Relaxed point defects in TeZnGeO6 (P42nm)

Each is one defect in a periodic cell, named by the atoms that it adds and removes. Nearby atoms may have rearranged, and its site needn't be the most stable one. Unless it was free, the lattice is the bulk crystal's, which may come from another functional.

O in place of one Te atom (Ge10O61Te9Zn10, charge -3, atomic moments summing to 0.9 μB), loosely relaxed in r2SCAN:
90
Lattice="4.5713 0 -8.962 9.1427 4.5713 0 4.5713 -9.1427 0" pbc="T T T"
Te 9.138 -4.56 -8.878
Te 13.729 -4.552 -8.9
O 7.841 -1.414 -8.859
Te 9.129 -0.016 -8.921
Te 13.733 -0.006 -8.887
O 10.578 -7.603 -8.795
O 7.751 -5.867 -8.834
O 12.392 -5.882 -8.812
O 10.504 -3.183 -8.819
O 15.012 -3.152 -8.848
O 12.355 -1.37 -8.818
O 10.474 1.309 -8.824
O 15.12 1.298 -8.844
O 12.266 3.05 -8.798
O 8.082 -8.126 -7.477
O 14.624 -5.481 -7.482
O 8.204 -3.6 -7.489
O 12.768 -3.605 -7.493
O 5.626 -1.026 -7.483
O 10.079 -0.951 -7.493
O 14.659 -0.962 -7.491
O 12.801 0.842 -7.454
O 8.238 0.905 -7.486
Ge 11.462 2.289 -7.451
Ge 11.41 -6.873 -7.445
O 10.073 -5.403 -7.446
Ge 11.422 -2.273 -7.424
Ge 16.039 -2.318 -7.386
Ge 6.827 -2.248 -7.395
Zn 4.57 -0.006 -6.308
Zn 13.712 -4.566 -5.962
O 12.266 -6.017 -5.943
O 7.648 -5.918 -5.858
Zn 9.099 -4.528 -5.889
O 6.072 -3.213 -5.856
O 10.569 -3.106 -5.904
O 15.067 -3.062 -5.858
O 7.798 -1.496 -5.856
O 12.271 -1.426 -5.906
Zn 9.137 0.004 -5.918
Zn 13.769 -0.032 -5.889
O 5.999 1.433 -5.921
O 10.597 1.424 -5.939
O 12.3 3.103 -5.914
O 8.232 -8.22 -4.367
Te 6.873 -6.86 -4.394
O 12.773 -3.65 -4.392
Te 6.853 -2.27 -4.397
Te 11.42 -2.266 -4.396
O 5.485 -0.919 -4.363
Te 6.833 2.272 -4.43
Te 11.451 2.269 -4.425
O 10.066 3.635 -4.406
O 5.48 -5.492 -4.275
O 10.048 -5.484 -4.327
O 8.246 -3.637 -4.275
O 10.086 -0.885 -4.306
O 8.23 0.918 -4.33
O 12.787 0.886 -4.306
O 12.358 -5.926 -3.069
Ge 13.715 -4.58 -3.101
O 5.918 -7.807 -3.032
O 7.776 -5.937 -2.975
O 5.928 -3.202 -2.997
O 10.538 -3.226 -2.995
O 12.38 -1.394 -2.979
O 3.185 -1.345 -3.018
O 7.791 -1.343 -3.001
Ge 4.578 0.007 -3.001
O 5.937 1.361 -3.008
O 10.481 1.395 -3.005
Ge 4.588 -4.562 -2.915
Ge 9.133 -4.582 -2.929
Ge 9.135 0.007 -2.929
O 9.901 3.759 -1.555
O 9.997 -5.404 -1.471
O 12.936 -3.808 -1.547
O 3.729 -3.705 -1.456
O 8.293 -3.711 -1.463
O 5.418 -0.853 -1.494
O 9.99 -0.863 -1.464
O 3.723 0.829 -1.496
O 8.295 0.827 -1.456
Zn 6.835 -6.897 -1.38
O 5.433 -5.385 -1.443
Zn 2.272 -2.268 -1.394
Zn 6.861 -2.268 -1.416
Zn 11.458 -2.307 -1.369
Zn 6.894 2.321 -1.391
O 13.729 -4.576 -0.62

O in place of one Ge atom (Ge9O61Te10Zn10, charge +2, atomic moments summing to 3.5 μB), loosely relaxed in r2SCAN:
90
Lattice="4.5713 0 -8.962 9.1427 4.5713 0 4.5713 -9.1427 0" pbc="T T T"
O 10.578 -7.791 -8.854
O 12.376 -5.997 -8.864
O 7.762 -5.915 -8.851
Te 13.748 -4.606 -8.922
Te 9.109 -4.531 -8.926
O 10.486 -3.15 -8.863
Te 4.587 0.01 -8.903
Te 13.69 -0.005 -8.914
O 15.079 1.38 -8.866
O 12.342 3.202 -8.85
O 15.105 -3.229 -8.846
O 7.779 -1.323 -8.81
O 12.272 -1.345 -8.848
O 10.503 1.332 -8.808
Te 9.144 0.003 -8.643
O 10.07 -5.472 -7.557
O 12.793 -3.67 -7.551
O 8.243 -8.194 -7.51
Ge 11.386 -6.816 -7.45
O 14.652 -5.524 -7.515
O 8.213 -3.604 -7.523
Ge 16.005 -2.283 -7.471
O 5.486 -0.93 -7.492
O 14.616 -0.946 -7.543
O 12.791 0.943 -7.518
Ge 6.821 -2.293 -7.448
Ge 11.465 -2.336 -7.437
O 10.082 -0.975 -7.38
O 8.188 0.965 -7.381
Ge 11.453 2.3 -7.436
O 7.685 -5.965 -5.987
O 12.267 -5.965 -5.983
O 6.051 -3.204 -5.975
O 10.612 -3.171 -5.954
O 15.142 -3.104 -5.979
O 12.289 -1.464 -5.956
O 7.685 -1.436 -5.955
O 10.57 1.418 -5.974
Zn 9.148 -4.566 -5.947
Zn 13.738 -4.555 -5.934
Zn 13.711 -0.024 -5.938
O 6 1.466 -5.935
O 12.259 3.135 -5.942
Zn 4.559 0.016 -5.834
Zn 9.139 -0.018 -5.803
Te 6.846 -6.813 -4.465
Te 11.469 -6.804 -4.453
Te 6.888 -2.346 -4.456
Te 11.381 2.252 -4.453
O 8.195 -8.164 -4.377
O 10.071 -5.467 -4.385
O 12.842 -3.625 -4.352
Te 11.442 -2.304 -4.432
O 5.5 -1.015 -4.393
O 12.766 0.888 -4.388
O 10.038 3.651 -4.375
O 5.478 -5.475 -4.344
O 8.248 -3.671 -4.346
O 10.041 -0.974 -4.324
O 8.223 0.925 -4.339
O 5.984 -7.79 -3.038
O 7.797 -5.921 -3.041
O 12.404 -5.873 -3.047
Ge 9.193 -4.606 -2.974
Ge 4.512 -4.543 -2.988
Ge 13.756 -4.55 -2.969
O 5.888 -3.185 -3.047
O 10.529 -3.246 -3.027
O 3.11 -1.444 -3.047
O 7.748 -1.363 -3.036
O 12.346 -1.351 -3.027
Ge 9.113 -0.03 -2.955
O 10.447 1.308 -3.05
O 6.019 1.49 -3.028
O 4.592 0.003 -2.259
Zn 6.774 -6.752 -1.476
O 10.02 -5.456 -1.47
O 5.377 -5.359 -1.49
O 8.338 -3.77 -1.485
O 3.693 -3.68 -1.483
O 12.915 -3.701 -1.466
Zn 6.945 -2.382 -1.467
Zn 2.238 -2.304 -1.48
O 9.947 -0.868 -1.462
O 8.26 0.835 -1.469
Zn 6.922 2.322 -1.47
O 10.014 3.733 -1.458
Zn 11.426 -2.289 -1.45
O 5.342 -0.794 -1.398
O 3.817 0.79 -1.411

O in place of one Ge atom (Ge9O61Te10Zn10, charge -2), loosely relaxed in r2SCAN:
90
Lattice="4.5713 0 -8.962 9.1427 4.5713 0 4.5713 -9.1427 0" pbc="T T T"
Te 9.183 -4.59 -8.897
Te 13.689 -4.546 -8.912
Te 4.57 0 -8.889
Te 9.161 0 -8.937
Te 13.735 0.001 -8.918
O 15.106 1.354 -8.858
O 12.352 3.211 -8.873
O 10.47 -7.76 -8.786
O 7.804 -5.959 -8.827
O 12.293 -5.854 -8.773
O 10.555 -3.25 -8.809
O 15.086 -3.2 -8.841
O 7.751 -1.379 -8.806
O 12.389 -1.367 -8.816
O 10.573 1.371 -8.777
O 8.194 -8.247 -7.471
O 10.07 -5.527 -7.483
O 14.642 -5.477 -7.522
O 8.237 -3.678 -7.523
O 12.805 -3.591 -7.496
Ge 6.887 -2.314 -7.454
Ge 16.011 -2.306 -7.451
O 5.495 -0.965 -7.516
O 10.085 -0.931 -7.465
O 14.679 -0.93 -7.524
O 12.831 0.956 -7.518
Ge 11.448 2.312 -7.478
Ge 11.459 -6.89 -7.415
Ge 11.418 -2.249 -7.443
O 8.225 0.925 -7.448
O 6.083 -3.226 -5.999
O 15.085 -3.093 -5.968
O 7.786 -1.53 -5.986
O 10.561 1.427 -5.992
O 12.265 3.125 -5.97
O 7.722 -6.06 -5.929
O 12.283 -6.007 -5.919
Zn 9.152 -4.571 -5.915
Zn 13.688 -4.572 -5.925
O 10.599 -3.12 -5.94
O 12.292 -1.423 -5.939
Zn 9.117 -0.04 -5.929
Zn 13.71 0.034 -5.945
O 6.01 1.465 -5.933
Zn 4.728 -0.096 -5.849
Te 6.86 -2.295 -4.455
Te 11.366 2.25 -4.495
O 8.091 -8.352 -4.427
Te 6.757 -6.813 -4.441
O 5.448 -5.454 -4.367
O 10.09 -5.417 -4.352
Te 11.438 -2.269 -4.426
O 5.59 -1.016 -4.44
O 8.287 0.93 -4.357
O 12.775 0.926 -4.352
Te 6.87 2.295 -4.387
O 10.104 3.704 -4.356
O 8.226 -3.68 -4.349
O 12.796 -3.633 -4.346
O 10.104 -0.888 -4.344
O 3.284 -1.407 -3.151
O 3.564 0.142 -3.154
O 7.78 -5.965 -3.068
O 5.957 1.42 -3.087
O 5.853 -7.724 -3.027
O 12.419 -5.888 -3.014
Ge 9.144 -4.571 -2.964
O 5.961 -3.273 -3.029
O 10.499 -3.186 -3.022
O 7.854 -1.404 -3.039
O 12.38 -1.34 -3.023
Ge 9.119 -0.009 -2.965
O 10.504 1.377 -3.022
Ge 13.703 -4.563 -2.943
Ge 4.571 -4.529 -2.948
O 5.423 -5.433 -1.469
O 9.97 -5.403 -1.46
O 3.74 -3.721 -1.452
O 8.274 -3.71 -1.476
Zn 6.797 -2.204 -1.458
O 10.011 -0.837 -1.474
O 8.309 0.848 -1.465
Zn 6.734 2.182 -1.481
O 10.036 3.771 -1.463
Zn 6.867 -6.869 -1.409
O 12.878 -3.708 -1.444
Zn 11.437 -2.274 -1.441
Zn 2.325 -2.247 -1.442
O 5.424 -0.899 -1.307
O 3.735 1.064 -1.18

O in place of one Ge atom (Ge9O61Te10Zn10, charge -4), loosely relaxed in r2SCAN:
90
Lattice="4.5713 0 -8.962 9.1427 4.5713 0 4.5713 -9.1427 0" pbc="T T T"
Te 9.152 -4.584 -8.936
Te 13.699 -4.564 -8.892
Te 4.562 0.004 -8.877
Te 13.712 0.013 -8.931
Te 9.053 0.105 -8.85
O 15.084 1.368 -8.881
O 10.463 -7.745 -8.787
O 7.771 -5.943 -8.848
O 12.312 -5.898 -8.792
O 10.526 -3.219 -8.843
O 15.069 -3.194 -8.837
O 7.759 -1.376 -8.808
O 12.396 -1.397 -8.817
O 10.482 1.453 -8.755
O 12.326 3.219 -8.841
O 8.228 -3.648 -7.571
O 8.178 -8.211 -7.489
O 10.055 -5.487 -7.507
O 14.639 -5.461 -7.487
O 12.763 -3.618 -7.508
Ge 6.852 -2.294 -7.465
Ge 11.4 -2.248 -7.453
O 5.481 -0.945 -7.508
O 10.084 -0.893 -7.476
O 14.643 -0.916 -7.548
O 12.788 0.94 -7.527
Ge 11.397 -6.838 -7.405
Ge 15.986 -2.27 -7.442
O 8.17 0.962 -7.389
Ge 11.43 2.31 -7.426
O 7.642 -5.933 -5.997
O 6.112 -3.269 -6.033
O 10.577 -3.126 -5.963
O 15.068 -3.063 -5.996
O 7.812 -1.542 -6.016
O 12.272 -1.43 -5.957
O 12.244 3.136 -5.965
O 10.543 -7.649 -5.946
O 12.249 -5.963 -5.935
Zn 9.096 -4.536 -5.932
Zn 13.701 -4.547 -5.91
Zn 9.148 -0.029 -5.899
Zn 13.729 0.005 -5.939
O 10.577 1.432 -5.944
Zn 4.502 0.068 -5.777
O 5.553 -1.05 -4.683
Te 6.86 -6.865 -4.451
Te 6.837 -2.277 -4.492
O 8.132 -8.136 -4.406
Te 11.419 -6.833 -4.402
O 5.466 -5.51 -4.367
O 10.042 -5.418 -4.37
O 8.233 -3.631 -4.352
O 12.785 -3.623 -4.353
Te 11.426 -2.283 -4.432
O 10.066 -0.938 -4.351
O 8.241 0.921 -4.381
O 12.779 0.857 -4.386
Te 11.405 2.28 -4.412
O 10.014 3.666 -4.372
O 5.959 -3.271 -3.053
O 3.143 -1.44 -3.075
O 7.823 -1.386 -3.054
O 5.99 1.431 -3.056
O 5.863 -7.746 -3.021
O 7.731 -5.863 -3.021
O 12.391 -5.85 -3.011
Ge 4.579 -4.559 -2.993
Ge 9.122 -4.585 -2.976
Ge 13.733 -4.559 -2.95
O 10.494 -3.213 -3.021
O 12.356 -1.352 -3.021
Ge 9.099 0 -2.976
O 10.436 1.297 -3.027
O 5.266 -0.683 -2.446
O 5.427 -5.435 -1.479
O 9.972 -5.406 -1.454
O 3.735 -3.729 -1.483
O 8.306 -3.718 -1.466
Zn 6.906 -2.337 -1.483
Zn 2.336 -2.215 -1.488
O 9.963 -0.863 -1.475
O 8.258 0.841 -1.459
Zn 6.783 2.248 -1.463
Zn 6.875 -6.901 -1.445
O 12.869 -3.705 -1.435
Zn 11.418 -2.288 -1.446
O 9.99 3.746 -1.437
O 3.663 0.927 -1.261
O 5.666 -0.822 -1.13

O in place of one Ge atom (Ge9O61Te10Zn10, charge +1, atomic moments summing to 2.7 μB), loosely relaxed in r2SCAN:
90
Lattice="4.5713 0 -8.962 9.1427 4.5713 0 4.5713 -9.1427 0" pbc="T T T"
O 12.376 -5.993 -8.861
Te 13.747 -4.601 -8.921
Te 9.115 -4.539 -8.931
O 10.49 -3.154 -8.861
Te 4.587 0.007 -8.9
Te 13.692 -0.004 -8.916
O 15.078 1.369 -8.858
O 10.58 -7.793 -8.848
O 7.764 -5.918 -8.844
O 15.108 -3.232 -8.838
O 7.781 -1.325 -8.811
O 12.267 -1.344 -8.847
O 10.5 1.332 -8.808
O 12.345 3.205 -8.846
Te 9.144 0.001 -8.649
O 10.071 -5.468 -7.552
O 8.249 -8.195 -7.5
O 14.65 -5.526 -7.516
O 12.796 -3.668 -7.544
O 8.221 -3.601 -7.534
Ge 16.01 -2.281 -7.464
O 14.604 -0.962 -7.547
O 5.492 -0.932 -7.493
O 12.786 0.937 -7.517
Ge 11.389 -6.813 -7.444
Ge 6.821 -2.3 -7.446
Ge 11.464 -2.335 -7.437
O 10.082 -0.974 -7.382
O 8.194 0.967 -7.386
Ge 11.457 2.303 -7.438
O 12.271 -5.961 -5.976
O 7.646 -5.929 -5.996
O 6.058 -3.22 -5.985
O 10.607 -3.167 -5.957
O 15.169 -3.129 -5.969
O 12.289 -1.463 -5.958
O 7.683 -1.442 -5.959
O 10.578 1.417 -5.972
O 6.007 1.472 -5.955
Zn 9.124 -4.553 -5.944
Zn 13.744 -4.565 -5.924
Zn 13.723 -0.033 -5.939
O 12.26 3.14 -5.949
Zn 4.572 0.01 -5.813
Zn 9.13 -0.014 -5.799
Te 6.859 -6.817 -4.457
Te 11.453 -6.801 -4.451
Te 6.848 -2.324 -4.453
O 8.255 -8.091 -4.386
O 10.071 -5.432 -4.395
O 12.84 -3.619 -4.355
Te 11.442 -2.302 -4.434
O 5.46 -1.044 -4.402
O 12.775 0.867 -4.395
Te 11.397 2.247 -4.448
O 10.058 3.65 -4.365
O 5.486 -5.484 -4.344
O 8.23 -3.651 -4.343
O 10.039 -0.977 -4.329
O 8.209 0.925 -4.334
O 12.401 -5.86 -3.053
O 3.17 -1.495 -3.064
O 10.449 1.291 -3.055
O 5.948 1.522 -3.068
O 5.969 -7.782 -3.034
O 7.801 -5.915 -3.032
Ge 4.525 -4.552 -2.983
Ge 9.184 -4.588 -2.98
Ge 13.755 -4.549 -2.967
O 5.905 -3.218 -3.028
O 10.525 -3.235 -3.026
O 7.745 -1.361 -3.031
O 12.347 -1.352 -3.028
Ge 9.106 -0.027 -2.954
O 4.585 0.001 -2.27
Zn 6.779 -6.774 -1.473
O 5.386 -5.379 -1.484
O 10.015 -5.441 -1.472
O 8.336 -3.759 -1.476
O 3.697 -3.7 -1.478
O 12.91 -3.703 -1.457
Zn 6.941 -2.374 -1.469
Zn 2.24 -2.3 -1.488
O 9.944 -0.871 -1.461
O 8.26 0.836 -1.464
Zn 6.904 2.316 -1.487
O 10.017 3.736 -1.46
Zn 11.427 -2.287 -1.446
O 5.34 -0.796 -1.403
O 3.814 0.79 -1.412

O in place of one Ge atom (Ge9O61Te10Zn10, charge -1, atomic moments summing to 0.9 μB), loosely relaxed in r2SCAN:
90
Lattice="4.5713 0 -8.962 9.1427 4.5713 0 4.5713 -9.1427 0" pbc="T T T"
Te 9.171 -4.578 -8.896
Te 13.702 -4.552 -8.916
Te 4.561 -0.002 -8.897
Te 9.168 -0.03 -8.885
Te 13.732 -0.003 -8.913
O 12.343 3.203 -8.873
O 10.465 -7.748 -8.794
O 7.809 -5.963 -8.82
O 12.327 -5.909 -8.798
O 10.532 -3.214 -8.821
O 15.085 -3.194 -8.839
O 7.782 -1.409 -8.799
O 12.379 -1.377 -8.828
O 15.101 1.348 -8.838
O 10.517 1.386 -8.796
O 8.196 -8.256 -7.471
O 10.093 -5.499 -7.494
O 14.646 -5.471 -7.518
O 8.231 -3.689 -7.509
O 12.79 -3.619 -7.506
O 5.511 -0.964 -7.536
O 10.106 -0.927 -7.454
O 14.667 -0.936 -7.516
O 8.205 0.911 -7.468
O 12.8 0.942 -7.527
Ge 11.431 2.306 -7.483
Ge 11.441 -6.879 -7.412
Ge 6.89 -2.324 -7.441
Ge 11.432 -2.265 -7.437
Ge 16.013 -2.306 -7.445
O 6.079 -3.226 -5.993
O 15.102 -3.101 -5.951
O 7.795 -1.532 -5.981
O 10.562 1.435 -5.989
O 12.271 3.126 -5.979
O 7.733 -6.071 -5.919
O 12.284 -6.019 -5.925
Zn 9.162 -4.572 -5.913
Zn 13.674 -4.566 -5.928
O 10.601 -3.116 -5.936
O 12.3 -1.423 -5.939
Zn 4.742 -0.111 -5.891
Zn 9.114 -0.026 -5.914
Zn 13.699 0.046 -5.938
O 5.997 1.464 -5.938
O 5.59 -1.025 -4.454
Te 11.375 2.28 -4.499
O 8.07 -8.425 -4.44
Te 6.761 -6.806 -4.426
O 5.45 -5.453 -4.351
O 10.097 -5.415 -4.351
Te 6.864 -2.3 -4.449
Te 11.441 -2.26 -4.423
Te 6.857 2.288 -4.392
O 10.076 3.694 -4.374
O 8.214 -3.694 -4.347
O 12.811 -3.617 -4.339
O 10.11 -0.869 -4.342
O 8.287 0.937 -4.347
O 12.795 0.977 -4.343
O 3.841 0.082 -3.241
O 7.804 -5.992 -3.053
O 3.173 -1.275 -3.069
O 5.946 1.414 -3.087
O 5.909 -7.77 -3.014
O 12.407 -5.891 -3.018
Ge 9.151 -4.563 -2.967
O 5.959 -3.259 -3.015
O 10.497 -3.175 -3.025
O 7.855 -1.406 -3.032
O 12.376 -1.32 -3.026
Ge 9.123 -0.01 -2.962
O 10.529 1.405 -3.024
Ge 13.701 -4.568 -2.948
Ge 4.564 -4.513 -2.945
O 5.414 -5.416 -1.47
O 9.978 -5.401 -1.468
O 8.272 -3.721 -1.474
O 12.877 -3.702 -1.452
Zn 6.788 -2.192 -1.457
O 10.019 -0.827 -1.474
O 8.314 0.849 -1.466
Zn 6.762 2.192 -1.482
O 10.016 3.761 -1.459
Zn 6.838 -6.831 -1.407
O 3.731 -3.708 -1.449
Zn 2.281 -2.263 -1.413
Zn 11.44 -2.268 -1.44
O 5.4 -0.831 -1.352
O 3.634 0.959 -1.203

O in place of one Ge atom (Ge9O61Te10Zn10, charge -3, atomic moments summing to 0.9 μB), loosely relaxed in r2SCAN:
90
Lattice="4.5713 0 -8.962 9.1427 4.5713 0 4.5713 -9.1427 0" pbc="T T T"
O 7.777 -5.946 -8.85
Te 9.151 -4.581 -8.939
Te 13.708 -4.57 -8.89
Te 4.564 0.005 -8.876
Te 13.711 0.013 -8.932
O 15.083 1.37 -8.879
O 10.467 -7.74 -8.783
O 12.321 -5.901 -8.791
O 10.528 -3.216 -8.844
O 15.071 -3.198 -8.838
O 7.768 -1.365 -8.81
O 12.366 -1.377 -8.827
Te 9.038 0.116 -8.824
O 10.496 1.416 -8.763
O 12.333 3.212 -8.833
O 8.228 -3.648 -7.577
O 14.637 -0.919 -7.555
O 8.181 -8.214 -7.49
O 10.058 -5.476 -7.51
O 14.64 -5.474 -7.492
O 12.771 -3.616 -7.516
Ge 6.854 -2.292 -7.467
Ge 11.402 -2.253 -7.456
O 5.491 -0.94 -7.509
O 10.067 -0.89 -7.499
O 12.793 0.936 -7.525
Ge 11.391 -6.827 -7.4
Ge 15.987 -2.272 -7.445
O 8.165 0.969 -7.372
Ge 11.436 2.303 -7.424
O 7.644 -5.935 -5.999
O 6.115 -3.266 -6.034
O 10.575 -3.12 -5.966
O 15.067 -3.058 -5.998
O 7.824 -1.549 -6.021
O 12.262 -1.426 -5.961
O 12.248 3.128 -5.957
O 10.543 -7.636 -5.934
O 12.252 -5.963 -5.926
Zn 9.095 -4.536 -5.934
Zn 13.707 -4.548 -5.911
Zn 9.147 -0.027 -5.888
Zn 13.73 0.002 -5.939
O 10.579 1.43 -5.94
Zn 4.504 0.069 -5.773
O 5.579 -1.035 -4.68
Te 6.859 -6.862 -4.453
Te 6.849 -2.284 -4.5
O 8.124 -8.143 -4.408
Te 11.424 -6.83 -4.395
O 5.471 -5.5 -4.365
O 10.061 -5.416 -4.372
O 12.783 -3.622 -4.357
Te 11.425 -2.283 -4.434
O 8.23 0.92 -4.372
O 12.785 0.869 -4.383
Te 11.406 2.278 -4.409
O 10.023 3.664 -4.369
O 8.238 -3.634 -4.347
O 10.059 -0.945 -4.348
O 5.951 -3.248 -3.053
O 3.123 -1.436 -3.059
O 5.861 -7.738 -3.022
O 7.74 -5.866 -3.024
O 12.396 -5.854 -3.019
Ge 4.58 -4.558 -2.992
Ge 9.134 -4.595 -2.976
Ge 13.736 -4.555 -2.951
O 10.495 -3.211 -3.025
O 7.801 -1.375 -3.049
O 12.353 -1.35 -3.03
Ge 9.101 -0.002 -2.975
O 10.438 1.297 -3.033
O 5.981 1.47 -3.042
O 5.215 -0.664 -2.461
O 5.43 -5.428 -1.479
O 3.737 -3.727 -1.484
O 8.32 -3.731 -1.463
Zn 6.934 -2.364 -1.482
Zn 2.316 -2.23 -1.48
O 9.962 -0.863 -1.474
O 8.258 0.837 -1.459
Zn 6.801 2.262 -1.454
Zn 6.878 -6.9 -1.447
O 9.981 -5.406 -1.446
O 12.868 -3.709 -1.437
Zn 11.422 -2.288 -1.448
O 9.991 3.75 -1.437
O 3.672 0.919 -1.255
O 5.573 -0.9 -1.176

Zn in place of one O atom (Ge10O59Te10Zn11, charge +2), loosely relaxed in r2SCAN:
90
Lattice="4.5713 0 -8.962 9.1427 4.5713 0 4.5713 -9.1427 0" pbc="T T T"
Te 9.157 -4.593 -8.902
Te 13.784 -4.533 -8.945
Te 9.17 -0.052 -8.917
Te 4.606 0.008 -8.906
Te 13.712 0.023 -8.904
O 10.554 -7.752 -8.814
O 7.812 -5.97 -8.8
O 10.549 -3.273 -8.786
O 15.172 -3.215 -8.825
O 7.795 -1.4 -8.808
O 12.368 -1.374 -8.825
O 10.505 1.347 -8.837
O 15.076 1.392 -8.805
O 12.365 3.247 -8.768
Ge 11.685 -6.77 -7.619
O 14.623 -5.528 -7.537
O 8.214 -3.678 -7.501
O 12.836 -3.646 -7.534
O 10.096 -0.964 -7.511
O 5.582 -0.873 -7.489
O 14.64 -0.9 -7.497
O 8.233 0.902 -7.512
O 12.772 0.94 -7.504
O 8.321 -8.156 -7.408
O 10.109 -5.603 -7.435
Ge 6.879 -2.305 -7.432
Ge 11.487 -2.28 -7.435
Ge 15.925 -2.241 -7.448
Ge 11.378 2.24 -7.442
Zn 9.367 -7.019 -6.058
O 12.295 -6.109 -6.026
O 10.664 -3.128 -5.951
O 15.152 -3.119 -5.954
O 7.691 -5.965 -5.95
Zn 13.7 -4.609 -5.931
Zn 9.138 -4.302 -5.881
O 5.981 -3.083 -5.925
O 7.746 -1.483 -5.934
O 12.325 -1.439 -5.939
Zn 4.555 -0.428 -5.903
Zn 9.189 -0.072 -5.898
Zn 13.696 0.039 -5.905
O 10.554 1.391 -5.939
O 12.165 3.095 -5.947
O 8.322 -8.15 -4.458
Te 6.808 -6.851 -4.407
O 9.998 -5.488 -4.387
O 12.837 -3.665 -4.352
Te 6.878 -2.284 -4.393
Te 11.486 -2.285 -4.415
Te 6.836 2.15 -4.407
Te 11.376 2.242 -4.406
O 10.02 3.606 -4.355
O 5.49 -5.476 -4.34
O 8.191 -3.664 -4.308
O 10.109 -0.943 -4.319
O 5.574 -0.841 -4.333
O 8.276 0.849 -4.317
O 12.783 0.922 -4.332
O 12.318 -5.959 -3.071
O 3.217 -1.316 -3.086
O 5.963 -7.864 -3.049
O 7.783 -5.949 -3.031
Ge 9.175 -4.586 -2.967
Ge 13.689 -4.627 -2.968
O 5.898 -3.188 -3.02
O 10.542 -3.233 -3.046
O 7.811 -1.381 -2.997
O 12.407 -1.363 -3.011
O 10.509 1.34 -2.979
Ge 4.57 -4.554 -2.945
Ge 4.587 0.015 -2.935
Ge 9.171 -0.04 -2.932
O 5.905 1.34 -2.887
Zn 6.839 -6.898 -1.492
O 5.431 -5.43 -1.458
O 10.05 -5.395 -1.478
O 8.353 -3.699 -1.484
O 12.895 -3.725 -1.457
Zn 11.455 -2.272 -1.454
O 5.408 -0.906 -1.462
O 8.311 0.846 -1.455
O 9.993 3.705 -1.459
O 3.736 -3.734 -1.438
Zn 2.328 -2.271 -1.433
Zn 6.869 -2.318 -1.417
O 10.011 -0.852 -1.43
O 3.703 0.799 -1.445
Zn 6.91 2.308 -1.409
O 7.829 -5.882 -0.016

Zn in place of one O atom (Ge10O59Te10Zn11, charge +4), loosely relaxed in r2SCAN:
90
Lattice="4.5713 0 -8.962 9.1427 4.5713 0 4.5713 -9.1427 0" pbc="T T T"
Te 9.126 -0.054 -8.857
Te 13.616 0.104 -8.892
O 10.237 -7.795 -8.817
O 7.859 -6.079 -8.806
O 12.325 -5.947 -8.75
Te 13.714 -4.588 -8.841
Te 9.197 -4.537 -8.821
O 10.506 -3.167 -8.763
O 7.754 -1.429 -8.777
O 12.347 -1.334 -8.773
O 10.458 1.368 -8.779
O 14.992 1.474 -8.783
O 15.218 -3.271 -8.675
O 12.301 3.281 -8.732
O 10.093 -5.512 -7.461
O 8.155 -3.741 -7.461
O 12.802 -3.609 -7.487
O 14.606 -0.788 -7.501
O 8.108 0.874 -7.508
O 12.734 0.983 -7.46
Ge 11.412 -6.882 -7.382
O 14.604 -5.529 -7.45
Ge 6.893 -2.346 -7.371
Ge 11.434 -2.255 -7.378
Ge 15.826 -2.074 -7.374
O 5.511 -0.91 -7.425
O 10.066 -0.925 -7.447
Ge 11.349 2.259 -7.371
O 5.893 1.419 -5.955
O 7.74 -6.068 -5.949
O 12.24 -6.074 -5.899
Zn 9.175 -4.588 -5.852
Zn 13.64 -4.567 -5.911
O 6.017 -3.133 -5.886
O 10.595 -3.132 -5.906
O 15.137 -3.117 -5.947
O 7.728 -1.464 -5.916
O 12.304 -1.441 -5.89
Zn 9.135 -0.01 -5.878
Zn 13.685 0.038 -5.877
O 10.566 1.418 -5.892
O 12.251 3.151 -5.934
Zn 4.617 -0.124 -5.805
Te 6.849 -6.891 -4.399
Te 6.906 -2.287 -4.379
Te 11.432 -2.286 -4.391
Te 6.789 2.223 -4.411
Te 11.425 2.277 -4.403
O 10.08 3.657 -4.396
O 8.164 -8.291 -4.318
O 5.501 -5.497 -4.309
O 10.07 -5.494 -4.301
O 8.246 -3.667 -4.302
O 12.796 -3.671 -4.308
O 5.522 -0.941 -4.278
O 10.095 -0.919 -4.283
O 8.153 0.859 -4.343
O 12.789 0.908 -4.318
Ge 13.667 -4.762 -3.054
O 12.333 -6.028 -3.021
O 7.811 -5.937 -3.031
Ge 4.627 -4.46 -2.971
O 5.968 -3.199 -2.972
O 10.525 -3.236 -2.979
O 3.233 -1.414 -3.002
O 7.829 -1.37 -2.972
Ge 9.114 0.032 -2.951
O 5.84 1.34 -3
O 10.471 1.36 -3.025
O 5.872 -7.801 -2.948
Ge 9.158 -4.573 -2.926
O 12.417 -1.381 -2.928
Ge 4.557 -0.058 -2.911
Zn 4.522 -6.918 -1.66
O 10.081 3.572 -1.59
O 12.798 -4.003 -1.456
O 8.238 0.914 -1.457
Zn 7.187 -6.799 -1.411
O 5.56 -5.352 -1.404
O 9.973 -5.429 -1.406
O 3.759 -3.797 -1.413
O 8.352 -3.695 -1.398
Zn 2.368 -2.425 -1.419
Zn 6.895 -2.26 -1.382
Zn 11.051 -2.302 -1.355
O 5.412 -0.872 -1.412
O 9.956 -0.736 -1.404
O 3.67 0.745 -1.417
Zn 6.748 2.248 -1.413
Te 9.306 4.25 -0.063
